Relaxed structures from a DFT study of Mo(PF3)4 adsorbed on Mo/Si-terminated tetragonal MoSi2(110)

They can include metastable forms and reference structures, such as a clean host or a free molecule. Learned potentials proposed many of the starting structures, and made any amorphous part.

A slab (F12Mo37P4Si72), relaxed in rev-vdW-DF2 with the first 54 atoms held:
125
Lattice="13.6297 0 0 -6.8034 11.8102 0 0 0 27.5" pbc="T T F"
Si 3.422 0.648 6
Si 7.966 0.648 6
Si 12.509 0.648 6
Mo 1.138 1.968 6
Mo 5.681 1.968 6
Mo 10.224 1.968 6
Si -1.147 3.289 6
Si 3.396 3.289 6
Si 7.94 3.289 6
Si 1.154 4.585 6
Si 5.698 4.585 6
Si 10.241 4.585 6
Mo -1.13 5.905 6
Mo 3.413 5.905 6
Mo 7.956 5.905 6
Si -3.415 7.226 6
Si 1.129 7.226 6
Si 5.672 7.226 6
Si -1.113 8.521 6
Si 3.43 8.521 6
Si 7.973 8.521 6
Mo -3.398 9.842 6
Mo 1.145 9.842 6
Mo 5.689 9.842 6
Si -5.683 11.162 6
Si -1.139 11.162 6
Si 3.404 11.162 6
Mo 0 0 8.273
Mo 4.543 0 8.273
Mo 9.086 0 8.273
Si 2.259 1.321 8.273
Si 6.802 1.321 8.273
Si 11.345 1.321 8.273
Si 0.017 2.616 8.273
Si 4.56 2.616 8.273
Si 9.103 2.616 8.273
Mo -2.268 3.937 8.273
Mo 2.275 3.937 8.273
Mo 6.819 3.937 8.273
Si -0.009 5.257 8.273
Si 4.534 5.257 8.273
Si 9.077 5.257 8.273
Si -2.251 6.553 8.273
Si 2.292 6.553 8.273
Si 6.835 6.553 8.273
Mo -4.536 7.873 8.273
Mo 0.008 7.873 8.273
Mo 4.551 7.873 8.273
Si -2.277 9.194 8.273
Si 2.266 9.194 8.273
Si 6.809 9.194 8.273
Si -4.519 10.49 8.273
Si 0.024 10.49 8.273
Si 4.568 10.49 8.273
Mo 1.143 1.965 10.543
Mo 5.679 1.963 10.516
Mo 10.221 1.968 10.511
Mo -1.13 5.905 10.515
Mo 3.409 5.907 10.523
Mo 7.961 5.904 10.523
Mo -3.403 9.846 10.543
Mo 1.148 9.842 10.511
Mo 5.691 9.848 10.516
Si 3.423 0.644 10.598
Si 7.966 0.649 10.566
Si 12.508 0.648 10.572
Si -1.149 3.29 10.564
Si 3.398 3.299 10.563
Si 7.94 3.287 10.561
Si 1.151 4.594 10.569
Si 5.697 4.587 10.563
Si 10.239 4.585 10.57
Si -3.411 7.216 10.569
Si 1.131 7.226 10.57
Si 5.673 7.224 10.563
Si -1.111 8.521 10.564
Si 3.43 8.524 10.561
Si 7.972 8.512 10.563
Si -5.683 11.166 10.598
Si -1.138 11.162 10.572
Si 3.404 11.161 10.566
Mo 9.087 0 12.716
Mo 6.818 3.931 12.706
Mo 11.357 3.924 12.718
Mo 2.277 3.963 12.731
Mo 9.093 7.847 12.731
Mo 0.013 7.886 12.718
Mo 4.552 7.879 12.706
Mo 4.55 0.031 12.776
Si 6.788 1.331 12.81
Si 11.325 1.319 12.801
Si 0.004 2.618 12.797
Si 4.589 2.624 12.792
Si 9.121 2.609 12.818
Si 9.045 5.239 12.832
Si -0.035 5.276 12.827
Si 4.524 5.282 12.82
Si -2.225 6.534 12.827
Si 6.846 6.529 12.82
Si 2.325 6.572 12.832
Si -2.263 9.193 12.797
Si 2.249 9.202 12.817
Si 6.781 9.186 12.793
Si 0.045 10.492 12.801
Si 4.582 10.48 12.81
Mo 6.82 11.78 12.776
Si 2.284 1.423 12.854
Si -4.543 10.388 12.854
Mo 2.273 0 14.972
F 2.401 3.521 15.216
F -4.659 8.29 15.216
F 12.506 0.253 15.793
P 1.762 2.127 15.82
P -4.02 9.684 15.82
F -1.134 11.558 15.793
F 0.278 2.687 15.87
F -2.536 9.124 15.871
P 4.284 0.496 16.054
F 4.859 1.981 16.07
F 6.513 9.83 16.07
P 7.088 11.315 16.054
F 2.137 2.486 17.313
F -4.396 9.325 17.312
F 4.321 0.292 17.63
F -6.579 11.519 17.63

A slab (F12Mo37P4Si72), relaxed in rev-vdW-DF2 with the first 54 atoms held:
125
Lattice="13.6297 0 0 -6.8034 11.8102 0 0 0 27.5" pbc="T T F"
Si 3.422 0.648 6
Si 7.966 0.648 6
Si 12.509 0.648 6
Mo 1.138 1.968 6
Mo 5.681 1.968 6
Mo 10.224 1.968 6
Si -1.147 3.289 6
Si 3.396 3.289 6
Si 7.94 3.289 6
Si 1.154 4.585 6
Si 5.698 4.585 6
Si 10.241 4.585 6
Mo -1.13 5.905 6
Mo 3.413 5.905 6
Mo 7.956 5.905 6
Si -3.415 7.226 6
Si 1.129 7.226 6
Si 5.672 7.226 6
Si -1.113 8.521 6
Si 3.43 8.521 6
Si 7.973 8.521 6
Mo -3.398 9.842 6
Mo 1.145 9.842 6
Mo 5.689 9.842 6
Si -5.683 11.162 6
Si -1.139 11.162 6
Si 3.404 11.162 6
Mo 0 0 8.273
Mo 4.543 0 8.273
Mo 9.086 0 8.273
Si 2.259 1.321 8.273
Si 6.802 1.321 8.273
Si 11.345 1.321 8.273
Si 0.017 2.616 8.273
Si 4.56 2.616 8.273
Si 9.103 2.616 8.273
Mo -2.268 3.937 8.273
Mo 2.275 3.937 8.273
Mo 6.819 3.937 8.273
Si -0.009 5.257 8.273
Si 4.534 5.257 8.273
Si 9.077 5.257 8.273
Si -2.251 6.553 8.273
Si 2.292 6.553 8.273
Si 6.835 6.553 8.273
Mo -4.536 7.873 8.273
Mo 0.008 7.873 8.273
Mo 4.551 7.873 8.273
Si -2.277 9.194 8.273
Si 2.266 9.194 8.273
Si 6.809 9.194 8.273
Si -4.519 10.49 8.273
Si 0.024 10.49 8.273
Si 4.568 10.49 8.273
Mo 1.139 1.973 10.518
Mo 5.679 1.963 10.519
Mo 10.224 1.968 10.52
Mo -1.129 5.905 10.521
Mo 3.409 5.899 10.524
Mo 7.957 5.905 10.517
Mo -3.394 9.849 10.526
Mo 1.145 9.842 10.521
Mo 5.688 9.842 10.518
Si 3.425 0.646 10.565
Si 7.967 0.647 10.568
Si 12.507 0.647 10.568
Si -1.147 3.289 10.57
Si 3.394 3.291 10.567
Si 7.942 3.289 10.569
Si 1.153 4.586 10.577
Si 5.701 4.586 10.563
Si 10.242 4.585 10.57
Si -3.414 7.226 10.57
Si 1.129 7.225 10.573
Si 5.672 7.227 10.569
Si -1.113 8.521 10.572
Si 3.429 8.521 10.57
Si 7.973 8.52 10.568
Si -5.685 11.161 10.565
Si -1.137 11.161 10.578
Si 3.404 11.162 10.572
Mo 0 0.001 12.715
Mo 4.538 0.01 12.743
Mo 9.086 0.001 12.719
Mo -2.267 3.936 12.718
Mo 2.283 3.926 12.739
Mo 6.82 3.937 12.714
Mo -4.536 7.875 12.717
Mo 0.007 7.873 12.722
Mo 4.551 7.871 12.717
Si 2.231 1.316 12.779
Si 6.794 1.339 12.813
Si 11.325 1.333 12.831
Si 0.03 2.598 12.823
Si 4.593 2.623 12.789
Si 9.124 2.604 12.833
Si -0.031 5.269 12.834
Si 4.525 5.278 12.812
Si 9.061 5.27 12.825
Si -2.231 6.541 12.832
Si 2.316 6.545 12.834
Si 6.858 6.543 12.826
Si -2.299 9.198 12.829
Si 2.247 9.205 12.832
Si 6.787 9.203 12.826
Si -4.512 10.466 12.817
Si 0.049 10.476 12.834
Si 4.586 10.477 12.827
F 4.273 0.192 15.312
F 2.469 3.483 15.417
F 1.387 0.543 15.961
F 4.663 4.231 15.951
F 6.229 1.306 16.076
P 4.888 0.744 16.72
P 3.428 3.591 16.725
F 2.81 4.972 17.23
F -1.316 11.141 17.155
P 1.661 0.875 17.482
F 0.273 1.58 17.785
F 6.717 3.51 18.038
F -5.502 11.255 18.071
Mo 3.673 1.915 18.157
P 5.617 2.926 19.004
F 6.587 2.082 19.936
F 5.479 4.194 19.95
